Relaxed structures: P-6m2 GaSe(0001) on Pnma GeS(100)

4 cells of GaSe(0001) on 3 of GeS(100), with [1-210] along [010]; the film is strained by +1.6% and −4.2% in the plane and +0.9% along its normal. The learned potential PET-MAD placed the film on the substrate, for up to three pairs of terminations. DFT then relaxed up to 6 Å on each side of the interface, with the rest of the substrate held and the rest of the film rigid, and the same atoms of each slab alone.

The interface (32 Ga, 30 Ge, 30 S and 32 Se atoms), relaxed in r2SCAN+rVV10:
124
Lattice="3.6021 0 0 0 13.2279 0 0 0 71.68" pbc="T T F"
Ge 2.701 2.646 7.698
Ge 2.701 7.055 7.698
Ge 2.701 11.465 7.698
S 0.903 4.247 8.009
S 0.903 8.656 8.009
S 0.903 13.065 8.009
S 2.705 2.056 10.04
S 2.705 6.465 10.04
S 2.705 10.875 10.04
Ge 0.904 0.457 10.341
Ge 0.904 4.867 10.341
Ge 0.904 9.276 10.341
Ge 2.702 3.83 13.063
Ge 2.702 8.24 13.063
Ge 2.702 12.649 13.063
S 0.9 2.235 13.358
S 0.9 6.644 13.358
S 0.9 11.054 13.358
S 2.702 0.03 15.428
S 2.702 4.44 15.428
S 2.702 8.849 15.428
Ge 0.9 1.626 15.723
Ge 0.9 6.035 15.723
Ge 0.9 10.444 15.723
Ge 2.702 2.784 18.322
Ge 2.702 7.193 18.322
Ge 2.702 11.602 18.322
S 0.9 4.379 18.617
S 0.9 8.788 18.617
S 0.9 13.197 18.617
S 2.702 2.174 20.687
S 2.702 6.584 20.687
S 2.702 10.993 20.687
Ge 0.9 0.579 20.983
Ge 0.9 4.988 20.983
Ge 0.9 9.398 20.983
Ge 2.702 3.83 23.581
Ge 2.702 8.24 23.581
Ge 2.702 12.649 23.581
S 0.9 2.235 23.877
S 0.9 6.644 23.877
S 0.9 11.054 23.877
S 2.702 0.03 25.947
S 2.702 4.44 25.947
S 2.702 8.849 25.947
Ge 0.9 1.626 26.242
Ge 0.9 6.035 26.242
Ge 0.9 10.444 26.242
Ge 2.701 2.707 28.867
Ge 2.701 7.089 29.014
Ge 2.701 11.476 29.001
S 0.9 4.308 29.154
S 0.9 13.084 29.248
S 0.9 8.692 29.296
S 2.701 2.111 31.222
S 2.701 6.434 31.352
S 2.699 10.905 31.367
Ge 0.9 4.807 31.527
Ge 0.899 0.525 31.559
Ge 0.898 9.296 31.634
Se 2.691 1.912 34.906
Se 0.89 5.235 34.93
Se 2.692 8.53 34.904
Se 0.891 11.827 34.898
Ga 0.89 0.763 36.083
Ga 2.69 4.077 36.091
Ga 0.891 7.408 36.096
Ga 2.692 10.695 36.085
Ga 0.89 0.77 38.517
Ga 2.691 4.078 38.522
Ga 0.891 7.39 38.522
Ga 2.692 10.694 38.517
Se 2.691 1.913 39.698
Se 0.89 5.22 39.698
Se 2.691 8.527 39.698
Se 0.89 11.834 39.698
Se 0.885 0.785 42.995
Se 2.686 4.092 42.995
Se 0.885 7.399 42.995
Se 2.686 10.706 42.995
Ga 0.885 2.953 44.173
Ga 2.686 6.26 44.173
Ga 0.885 9.567 44.173
Ga 2.686 12.874 44.173
Ga 0.893 2.955 46.605
Ga 2.694 6.262 46.605
Ga 0.893 9.569 46.605
Ga 2.694 12.876 46.605
Se 0.892 0.786 47.782
Se 2.693 4.093 47.782
Se 0.892 7.4 47.782
Se 2.693 10.707 47.782
Se 2.684 1.908 51.08
Se 0.883 5.215 51.08
Se 2.684 8.522 51.08
Se 0.883 11.829 51.08
Ga 0.883 0.767 52.257
Ga 2.684 4.074 52.257
Ga 0.883 7.381 52.257
Ga 2.684 10.688 52.257
Ga 0.891 0.773 54.688
Ga 2.692 4.08 54.688
Ga 0.891 7.387 54.688
Ga 2.692 10.694 54.688
Se 2.691 1.913 55.867
Se 0.89 5.22 55.867
Se 2.691 8.527 55.867
Se 0.89 11.834 55.867
Se 0.885 0.785 59.164
Se 2.686 4.092 59.164
Se 0.885 7.399 59.164
Se 2.686 10.706 59.164
Ga 0.885 2.953 60.342
Ga 2.686 6.26 60.342
Ga 0.885 9.567 60.342
Ga 2.686 12.874 60.342
Ga 0.885 2.953 62.778
Ga 2.686 6.26 62.778
Ga 0.885 9.567 62.778
Ga 2.686 12.874 62.778
Se 0.885 0.784 63.959
Se 2.686 4.091 63.959
Se 0.885 7.398 63.959
Se 2.686 10.705 63.959

The strained slab of P-6m2 GaSe(0001) alone (32 Ga and 32 Se atoms), relaxed in r2SCAN+rVV10:
64
Lattice="3.6021 0 0 0 13.2279 0 0 0 43.2" pbc="T T F"
Se 2.69 1.913 7.07
Se 0.889 5.221 7.071
Se 2.692 8.526 7.072
Se 0.891 11.834 7.071
Ga 0.888 0.773 8.252
Ga 2.69 4.08 8.251
Ga 0.887 7.388 8.252
Ga 2.691 10.694 8.252
Ga 0.891 0.769 10.689
Ga 2.693 4.076 10.688
Ga 0.891 7.384 10.689
Ga 2.693 10.69 10.689
Se 2.691 1.91 11.869
Se 0.89 5.217 11.869
Se 2.691 8.524 11.869
Se 0.89 11.831 11.869
Se 0.885 0.782 15.166
Se 2.686 4.089 15.166
Se 0.885 7.396 15.166
Se 2.686 10.703 15.166
Ga 0.885 2.95 16.344
Ga 2.686 6.257 16.344
Ga 0.885 9.564 16.344
Ga 2.686 12.871 16.344
Ga 0.893 2.952 18.776
Ga 2.694 6.259 18.776
Ga 0.893 9.566 18.776
Ga 2.694 12.873 18.776
Se 0.892 0.783 19.953
Se 2.693 4.09 19.953
Se 0.892 7.397 19.953
Se 2.693 10.704 19.953
Se 2.684 1.905 23.251
Se 0.883 5.212 23.251
Se 2.684 8.519 23.251
Se 0.883 11.826 23.251
Ga 0.883 0.764 24.428
Ga 2.684 4.071 24.428
Ga 0.883 7.378 24.428
Ga 2.684 10.685 24.428
Ga 0.891 0.77 26.86
Ga 2.692 4.077 26.86
Ga 0.891 7.384 26.86
Ga 2.692 10.691 26.86
Se 2.691 1.91 28.038
Se 0.89 5.217 28.038
Se 2.691 8.524 28.038
Se 0.89 11.831 28.038
Se 0.885 0.782 31.336
Se 2.686 4.089 31.336
Se 0.885 7.396 31.336
Se 2.686 10.703 31.336
Ga 0.885 2.949 32.513
Ga 2.686 6.256 32.513
Ga 0.885 9.563 32.513
Ga 2.686 12.87 32.513
Ga 0.885 2.95 34.949
Ga 2.686 6.257 34.949
Ga 0.885 9.564 34.949
Ga 2.686 12.871 34.949
Se 0.885 0.781 36.13
Se 2.686 4.088 36.13
Se 0.885 7.395 36.13
Se 2.686 10.702 36.13

The interface (32 Ga, 30 Ge, 30 S and 32 Se atoms), relaxed in r2SCAN+rVV10:
124
Lattice="3.6021 0 0 0 13.2279 0 0 0 71.68" pbc="T T F"
Ge 2.701 2.646 7.696
Ge 2.701 7.055 7.696
Ge 2.701 11.465 7.696
S 0.903 4.247 8.007
S 0.903 8.656 8.007
S 0.903 13.065 8.007
S 2.705 2.056 10.038
S 2.705 6.465 10.038
S 2.705 10.875 10.038
Ge 0.904 0.457 10.339
Ge 0.904 4.867 10.339
Ge 0.904 9.276 10.339
Ge 2.702 3.83 13.061
Ge 2.702 8.24 13.061
Ge 2.702 12.649 13.061
S 0.9 2.235 13.356
S 0.9 6.644 13.356
S 0.9 11.054 13.356
S 2.702 0.03 15.426
S 2.702 4.44 15.426
S 2.702 8.849 15.426
Ge 0.9 1.626 15.721
Ge 0.9 6.035 15.721
Ge 0.9 10.444 15.721
Ge 2.702 2.784 18.32
Ge 2.702 7.193 18.32
Ge 2.702 11.602 18.32
S 0.9 4.379 18.615
S 0.9 8.788 18.615
S 0.9 13.197 18.615
S 2.702 2.174 20.685
S 2.702 6.584 20.685
S 2.702 10.993 20.685
Ge 0.9 0.579 20.98
Ge 0.9 4.988 20.98
Ge 0.9 9.398 20.98
Ge 2.702 3.83 23.579
Ge 2.702 8.24 23.579
Ge 2.702 12.649 23.579
S 0.9 2.235 23.875
S 0.9 6.644 23.875
S 0.9 11.054 23.875
S 2.702 0.03 25.945
S 2.702 4.44 25.945
S 2.702 8.849 25.945
Ge 0.9 1.626 26.24
Ge 0.9 6.035 26.24
Ge 0.9 10.444 26.24
Ge 2.7 2.705 28.863
Ge 2.7 7.092 29.008
Ge 2.695 11.477 28.997
S 0.898 4.307 29.153
S 0.893 13.084 29.245
S 0.898 8.695 29.291
S 2.699 2.109 31.216
S 2.7 6.436 31.346
S 2.698 10.905 31.361
Ge 0.9 4.809 31.524
Ge 0.897 0.524 31.555
Ge 0.897 9.298 31.629
Se 2.669 1.921 34.904
Se 0.867 5.244 34.929
Se 2.67 8.538 34.904
Se 0.868 11.837 34.897
Ga 0.868 0.773 36.082
Ga 2.668 4.086 36.091
Ga 0.869 7.416 36.096
Ga 2.669 10.705 36.085
Ga 0.868 0.781 38.517
Ga 2.669 4.088 38.522
Ga 0.869 7.4 38.524
Ga 2.67 10.704 38.517
Se 2.669 1.923 39.697
Se 0.868 5.23 39.697
Se 2.669 8.537 39.697
Se 0.868 11.844 39.697
Se 0.859 3.045 42.995
Se 2.66 6.352 42.995
Se 0.859 9.659 42.995
Se 2.66 12.966 42.995
Ga 2.66 1.904 44.172
Ga 0.859 5.211 44.172
Ga 2.66 8.518 44.172
Ga 0.859 11.825 44.172
Ga 2.668 1.91 46.603
Ga 0.867 5.217 46.603
Ga 2.668 8.524 46.603
Ga 0.867 11.831 46.603
Se 0.867 3.049 47.782
Se 2.668 6.356 47.782
Se 0.867 9.663 47.782
Se 2.668 12.97 47.782
Se 2.662 1.922 51.079
Se 0.861 5.229 51.079
Se 2.662 8.536 51.079
Se 0.861 11.843 51.079
Ga 0.861 0.783 52.257
Ga 2.662 4.09 52.257
Ga 0.861 7.397 52.257
Ga 2.662 10.704 52.257
Ga 0.869 0.785 54.689
Ga 2.67 4.092 54.689
Ga 0.869 7.399 54.689
Ga 2.67 10.706 54.689
Se 2.669 1.923 55.867
Se 0.868 5.23 55.867
Se 2.669 8.537 55.867
Se 0.868 11.844 55.867
Se 0.859 3.045 59.165
Se 2.66 6.352 59.165
Se 0.859 9.659 59.165
Se 2.66 12.966 59.165
Ga 2.66 1.905 60.343
Ga 0.859 5.212 60.343
Ga 2.66 8.519 60.343
Ga 0.859 11.826 60.343
Ga 2.659 1.907 62.779
Ga 0.858 5.214 62.779
Ga 2.659 8.521 62.779
Ga 0.858 11.828 62.779
Se 0.858 3.045 63.959
Se 2.659 6.352 63.959
Se 0.858 9.659 63.959
Se 2.659 12.966 63.959

The strained slab of P-6m2 GaSe(0001) alone (32 Ga and 32 Se atoms), relaxed in r2SCAN+rVV10:
64
Lattice="3.6021 0 0 0 13.2279 0 0 0 43.2" pbc="T T F"
Se 2.666 1.917 7.07
Se 0.867 5.225 7.07
Se 2.667 8.533 7.072
Se 0.866 11.838 7.071
Ga 2.667 4.085 8.25
Ga 0.866 0.778 8.251
Ga 0.865 7.393 8.251
Ga 2.667 10.701 8.252
Ga 0.869 0.778 10.689
Ga 2.67 4.086 10.688
Ga 0.868 7.393 10.687
Ga 2.67 10.699 10.689
Se 2.669 1.919 11.868
Se 0.868 5.226 11.868
Se 2.669 8.533 11.868
Se 0.868 11.84 11.868
Se 0.859 3.041 15.166
Se 2.66 6.348 15.166
Se 0.859 9.655 15.166
Se 2.66 12.962 15.166
Ga 2.66 1.9 16.343
Ga 0.859 5.207 16.343
Ga 2.66 8.514 16.343
Ga 0.859 11.821 16.343
Ga 2.668 1.906 18.774
Ga 0.867 5.213 18.774
Ga 2.668 8.52 18.774
Ga 0.867 11.827 18.774
Se 0.866 3.045 19.953
Se 2.667 6.352 19.953
Se 0.866 9.659 19.953
Se 2.667 12.966 19.953
Se 2.661 1.918 23.25
Se 0.86 5.225 23.25
Se 2.661 8.532 23.25
Se 0.86 11.839 23.25
Ga 0.86 0.779 24.428
Ga 2.661 4.086 24.428
Ga 0.86 7.393 24.428
Ga 2.661 10.7 24.428
Ga 0.868 0.781 26.86
Ga 2.67 4.088 26.86
Ga 0.868 7.395 26.86
Ga 2.67 10.702 26.86
Se 2.669 1.919 28.038
Se 0.868 5.226 28.038
Se 2.669 8.533 28.038
Se 0.868 11.84 28.038
Se 0.859 3.041 31.336
Se 2.66 6.348 31.336
Se 0.859 9.655 31.336
Se 2.66 12.962 31.336
Ga 2.66 1.901 32.514
Ga 0.859 5.208 32.514
Ga 2.66 8.515 32.514
Ga 0.859 11.822 32.514
Ga 2.659 1.903 34.95
Ga 0.858 5.21 34.95
Ga 2.659 8.517 34.95
Ga 0.858 11.824 34.95
Se 0.858 3.041 36.13
Se 2.659 6.348 36.13
Se 0.858 9.655 36.13
Se 2.659 12.962 36.13
